Relaxed surfaces of WIr3Ti4 (Im-3m)

Miller indices refer to the conventional cell with roughly a = 6.2 Å. A slab's termination, or an adsorbate's site, needn't be the most stable one. Unless it was free, the lattice is the bulk crystal's, which may come from another functional.

A (110) slab (9 Ir, 12 Ti and 3 W atoms, net moment 1 μB), relaxed in r2SCAN with the first 8 atoms held:
24
Lattice="5.3805 0 0 -1.7935 5.0728 0 0 0 25.7229" pbc="T T F"
Ti 0.897 1.268 11.763
Ir 3.587 1.268 11.763
Ir 0 3.805 11.763
Ti 2.69 3.805 11.763
W 0 0 13.96
Ti 2.69 0 13.96
Ti -0.897 2.536 13.96
Ir 1.794 2.536 13.96
Ti 0.912 1.29 7.303
Ti 2.675 3.783 7.303
Ir 3.555 1.29 7.524
Ir 0.032 3.782 7.524
Ti 2.69 0 9.526
Ti -0.897 2.536 9.526
Ir 0 0 9.576
W 1.794 2.536 9.592
Ir 3.569 1.281 16.143
Ir 0.018 3.792 16.143
Ti 0.891 1.26 16.191
Ti 2.696 3.812 16.191
Ir 0 0 18.188
W 1.794 2.536 18.266
Ti 2.69 0 18.415
Ti -0.897 2.536 18.415

A (211) slab (15 Ir, 20 Ti and 5 W atoms, net moment 1 μB), relaxed in r2SCAN with the first 16 atoms held:
40
Lattice="5.3805 0 0 0 8.7864 0 0 0 26.1538" pbc="T T F"
Ir 0 0 11.175
Ti 2.69 0 11.175
W 0 4.393 11.175
Ti 2.69 4.393 11.175
Ti 0.897 2.197 12.443
Ir 3.587 2.197 12.443
Ti 0.897 6.59 12.443
Ir 3.587 6.59 12.443
W 1.794 0 13.711
Ti 4.484 0 13.711
Ir 1.794 4.393 13.711
Ti 4.484 4.393 13.711
Ir 0 2.197 14.979
Ti 2.69 2.197 14.979
Ir 0 6.59 14.979
Ti 2.69 6.59 14.979
Ti 2.617 2.222 7.422
Ti 2.617 6.564 7.422
Ir 5.31 2.185 7.628
Ir 5.31 6.601 7.628
Ti 0.901 0 8.491
W 3.52 0 8.599
Ti 0.768 4.393 8.569
Ir 3.403 4.393 8.701
Ir 1.827 2.181 9.937
Ti 4.49 2.19 9.884
Ir 1.827 6.605 9.937
Ti 4.49 6.597 9.884
Ir 3.64 0 16.22
W 3.592 4.393 16.205
Ti 0.929 0 16.277
Ti 0.921 4.393 16.274
Ir 1.949 2.198 17.499
Ir 1.949 6.588 17.499
Ti 4.562 2.207 17.591
Ti 4.562 6.58 17.591
Ir 5.373 4.393 18.524
W 0.146 0 18.619
Ti 2.864 0 18.701
Ti 2.768 4.393 18.666

A (321) slab (21 Ir, 28 Ti and 7 W atoms, net moment 1.1 μB), relaxed in r2SCAN with the first 24 atoms held:
56
Lattice="5.3805 0 0 -1.7935 13.4214 0 0 0 25.533" pbc="T T F"
Ir 1.794 0.959 10.691
Ti 4.484 0.959 10.691
Ti 0.897 7.669 10.691
W 3.587 7.669 10.691
Ir 1.794 5.273 11.521
Ti 4.484 5.273 11.521
Ti 0.897 11.983 11.521
Ir 3.587 11.983 11.521
W 0 2.876 12.351
Ti 2.69 2.876 12.351
Ti -0.897 9.587 12.351
Ir 1.794 9.587 12.351
Ti 0.897 0.479 13.182
Ir 3.587 0.479 13.182
Ir 0 7.19 13.182
Ti 2.69 7.19 13.182
Ti 0.897 4.793 14.012
Ir 3.587 4.793 14.012
W 0 11.504 14.012
Ti 2.69 11.504 14.012
Ir 1.794 2.397 14.842
Ti 4.484 2.397 14.842
Ti 0.897 9.107 14.842
Ir 3.587 9.107 14.842
Ti 0.849 10.508 7.447
W 1.822 3.746 7.539
Ti 4.323 3.815 7.496
Ir 3.591 10.459 7.666
Ti 2.668 1.397 8.118
Ti -0.965 8.066 8.175
Ir -0.047 1.497 8.388
Ir 1.703 8.184 8.384
Ti 2.618 5.789 8.929
Ti -0.901 12.508 8.865
W 1.758 12.458 9.015
Ir -0.109 5.736 9.064
Ti 0.881 3.354 9.842
Ir 3.517 3.369 9.907
Ir -0.006 10.096 9.903
Ti 2.683 10.059 9.853
Ir 5.364 0.004 15.631
W 1.823 6.708 15.618
Ti -0.871 6.71 15.689
Ti 0.888 13.418 15.678
Ir 1.911 11.055 16.435
Ir 0.111 4.33 16.473
Ti 2.748 4.3 16.61
Ti -0.784 10.995 16.632
Ir 0.132 8.564 17.169
W 3.68 1.898 17.263
Ti 0.916 1.973 17.378
Ti 2.711 8.665 17.376
Ir 3.541 6.339 17.896
Ir -0.038 13.071 17.894
Ti 0.966 6.25 18.044
Ti 2.72 12.987 18.071

A (111) slab (18 Ir, 24 Ti and 6 W atoms), relaxed in r2SCAN with the first 16 atoms held:
48
Lattice="8.7864 0 0 4.3932 7.6092 0 0 0 24.6043" pbc="T T F"
Ti 2.197 1.268 10.957
Ti 6.59 1.268 10.957
Ti 4.393 5.073 10.957
Ti 8.786 5.073 10.957
W 4.393 2.536 11.854
Ir 8.786 2.536 11.854
Ir 6.59 6.341 11.854
Ir 10.983 6.341 11.854
Ti 0 0 12.751
Ti 4.393 0 12.751
Ti 2.197 3.805 12.751
Ti 6.59 3.805 12.751
Ir 2.197 1.268 13.647
Ir 6.59 1.268 13.647
Ir 4.393 5.073 13.647
W 8.786 5.073 13.647
Ti 4.393 0.019 7.513
Ti 2.213 3.795 7.513
Ti 6.573 3.795 7.513
Ti 0 0 7.564
W 8.786 5.073 8.311
Ir 2.209 1.275 8.405
Ir 6.578 1.275 8.405
Ir 4.393 5.059 8.405
Ti 4.393 2.536 9.103
Ti 8.786 2.551 9.069
Ti 6.602 6.334 9.069
Ti 10.97 6.334 9.069
W 0 0 10.066
Ir 6.601 3.811 10.07
Ir 10.972 3.811 10.07
Ir 8.786 7.596 10.07
Ti 4.393 2.536 14.55
Ti 8.786 2.551 14.575
Ti 6.602 6.334 14.575
Ti 10.97 6.334 14.575
W 0 0 15.427
Ir 4.393 0.032 15.414
Ir 2.224 3.789 15.414
Ir 6.562 3.789 15.414
Ti 8.786 5.073 16.278
Ti 2.16 1.247 16.362
Ti 6.627 1.247 16.362
Ti 4.393 5.115 16.362
Ir 8.786 2.48 16.943
Ir 6.541 6.369 16.943
Ir 11.032 6.369 16.943
W 4.393 2.536 16.965
